Relaxed point defects in CdZn3Se4 (P-43m)

Each is one defect in a periodic cell, named by the atoms that it adds and removes. Nearby atoms may have rearranged, and its site needn't be the most stable one. Unless it was free, the lattice is the bulk crystal's, which may come from another functional.

One interstitial Br atom (BrCd8Se32Zn24, net moment 1 μB), relaxed in r2SCAN with the lattice free:
65
Lattice="-11.6201 -0.1131 -0.0537 0.0538 0.0775 11.6452 11.787 11.8479 11.7763" pbc="T T T"
Se -10.107 1.355 1.418
Zn -2.813 0.029 2.835
Zn -0.143 2.726 2.81
Zn -5.797 2.841 2.906
Se -7.3 1.418 4.25
Se -1.539 1.467 4.326
Se 1.293 4.021 4.254
Zn -8.672 2.828 5.755
Zn -2.86 2.944 5.822
Cd -5.563 5.814 5.988
Se -10.059 1.457 7.3
Se -4.226 1.536 7.329
Se -7.239 4.23 7.316
Se -1.436 4.345 7.323
Se -4.063 7.388 7.474
Zn -5.736 2.905 8.729
Zn 0.045 2.96 8.717
Zn -8.7 0.039 8.791
Zn -2.736 5.836 8.805
Zn 3.021 5.882 8.751
Zn 0.158 8.773 8.785
Zn 5.983 8.883 8.86
Se -7.24 1.5 10.099
Se -1.462 1.557 10.099
Se -4.221 4.331 10.103
Se 1.586 4.353 10.097
Se 4.423 7.423 10.142
Se -1.37 7.392 10.157
Se 1.665 10.173 10.183
Se 7.511 10.278 10.237
Zn -8.672 2.824 11.538
Zn -2.858 2.947 11.598
Cd 0.09 5.848 11.651
Cd 5.918 5.966 11.724
Zn -2.726 8.776 11.681
Zn 3.067 8.788 11.675
Cd 0.158 11.683 11.685
Cd 5.998 11.78 11.768
Se -7.245 4.174 13.012
Se -4.218 1.565 13.132
Se -1.478 4.332 13.124
Se 1.611 7.39 13.146
Se -4.145 7.382 13.167
Se -1.334 10.161 13.207
Se 4.441 10.219 13.202
Zn 2.582 5.423 14.21
Zn 6.15 9.073 14.542
Zn -2.776 5.871 14.583
Zn 0.163 8.775 14.624
Zn 3.085 11.74 14.625
Se -4.219 4.366 15.926
Se -1.369 7.392 15.976
Se 1.711 10.197 15.999
Se 7.67 10.427 16.031
Br 3.593 6.284 16.186
Se 5.26 8.421 16.662
Cd 0.229 5.92 17.47
Zn -2.677 8.841 17.522
Cd 0.243 11.754 17.539
Cd 6.056 11.82 17.591
Zn 3.13 9.094 17.702
Se 1.71 7.502 19.013
Se -1.293 10.237 19.045
Se 4.516 10.457 19.25
Zn 8.949 11.872 20.485
